Relaxed structures: GaAs0.5Sb0.5/AlAs on In0.475Al0.525As(001)

Each layer is strained to the substrate's lattice, and an alloy is one quasirandom cell.

Bulk GaAs0.5Sb0.5, strained in its (001) plane (8 As, 16 Ga and 8 Sb atoms), relaxed in r2SCAN+rVV10:
32
Lattice="8.2944 0 0 0 8.2944 0 0 0 11.7713" pbc="T T T"
Ga 8.187 4.039 0.738
Ga 8.287 0.095 0.838
Ga 4.267 4.148 0.843
Ga 4.147 0.006 0.941
As 2.038 0.037 2.262
As 6.25 0.027 2.26
Sb 2.047 4.124 2.252
As 6.262 4.115 2.264
Ga 6.318 6.224 3.587
Ga 6.23 2.064 3.678
Ga 1.963 6.331 3.678
Ga 2.071 1.975 3.771
As 4.18 2.032 5.094
As 8.267 2.044 5.097
Sb 4.17 6.247 5.106
As 8.258 6.257 5.095
Ga 8.289 4.147 6.415
Ga 8.199 0.008 6.52
Ga 4.147 4.027 6.516
Ga 4.255 0.106 6.621
Sb 2.048 0.034 8.05
As 6.26 0.044 8.034
Sb 2.038 4.107 8.042
Sb 6.251 4.119 8.041
Ga 6.225 6.338 9.45
Ga 6.325 1.97 9.563
Ga 2.078 6.217 9.564
Ga 1.956 2.07 9.678
Sb 4.176 2.044 11.087
As 8.251 2.034 11.094
Sb 8.261 6.246 11.079
Sb 4.188 6.256 11.085

A superlattice of the two layers (24 Al, 38 As, 24 Ga and 10 Sb atoms), relaxed in r2SCAN:
96
Lattice="8.2944 0 0 0 8.2944 0 0 0 34.0569" pbc="T T T"
Ga 8.222 4.122 0.745
Ga 8.287 0.023 0.805
Ga 4.232 4.15 0.778
Ga 4.153 8.293 0.834
As 2.057 0.018 2.209
As 6.235 0.011 2.205
As 6.241 4.133 2.205
Sb 2.063 4.139 2.257
Ga 6.228 2.065 3.62
Ga 6.289 6.224 3.561
Ga 2.071 1.962 3.727
Ga 1.982 6.343 3.672
As 4.182 2.026 5.064
As 8.263 2.039 5.061
Sb 4.171 6.249 5.117
As 8.249 6.26 5.061
Ga 8.287 4.146 6.393
Ga 8.199 0.007 6.502
Ga 4.148 4.016 6.506
Ga 4.257 0.114 6.616
As 6.263 0.047 8.032
Sb 2.035 4.104 8.039
Sb 6.253 4.117 8.037
Sb 2.047 0.037 8.05
Ga 6.224 6.341 9.455
Ga 6.324 1.968 9.572
Ga 2.078 6.217 9.573
Ga 1.954 2.071 9.69
Sb 4.178 2.041 11.109
As 8.247 2.03 11.11
Sb 8.257 6.249 11.095
Sb 4.191 6.26 11.106
Ga 8.179 4.036 12.525
Ga 8.288 0.098 12.644
Ga 4.28 4.147 12.639
Ga 4.147 0.007 12.754
Sb 2.044 4.125 14.022
As 2.034 0.045 14.086
As 6.256 0.032 14.084
As 6.27 4.114 14.08
Ga 6.332 6.225 15.418
Ga 6.232 2.066 15.524
Ga 1.95 6.309 15.473
Ga 2.068 2.01 15.582
As 4.162 2.057 16.942
Sb 4.155 6.231 16.891
As 8.276 6.236 16.946
As 8.283 2.062 16.952
Al 8.276 0.007 18.338
Al -0.001 4.142 18.313
Al 4.166 0.087 18.408
Al 4.146 4.054 18.38
As 2.056 0.014 19.728
As 2.056 4.131 19.724
As 6.237 4.132 19.727
As 6.239 0.015 19.762
Al 2.053 2.073 21.119
Al 6.241 2.08 21.13
Al 2.073 6.22 21.09
Al 6.221 6.214 21.101
As 0.002 2.075 22.513
As 4.144 2.076 22.475
As 0.002 6.218 22.475
As 4.145 6.218 22.47
Al 4.147 8.293 23.849
Al 4.146 4.148 23.852
Al 0.002 4.154 23.865
Al 0 8.286 23.862
As 2.077 4.149 25.23
As 6.218 4.149 25.231
As 2.076 8.291 25.231
As 6.218 8.291 25.231
Al 2.075 2.075 26.601
Al 6.22 2.073 26.605
Al 2.075 6.218 26.604
Al 6.219 6.22 26.608
As 0.003 2.076 27.978
As 4.145 2.075 27.978
As 0.003 6.218 27.979
As 4.144 6.217 27.977
Al 0.008 0 29.348
Al 4.14 8.291 29.344
Al 0.001 4.146 29.36
Al 4.147 4.149 29.356
As 2.077 4.149 30.737
As 6.218 4.149 30.732
As 2.078 8.291 30.734
As 6.218 8.291 30.697
Al 2.084 2.073 32.104
Al 6.21 2.054 32.075
Al 2.074 6.22 32.119
Al 6.223 6.239 32.09
As 8.28 2.058 33.431
As 4.162 2.061 33.474
As 4.164 6.235 33.474
As 8.281 6.234 33.472
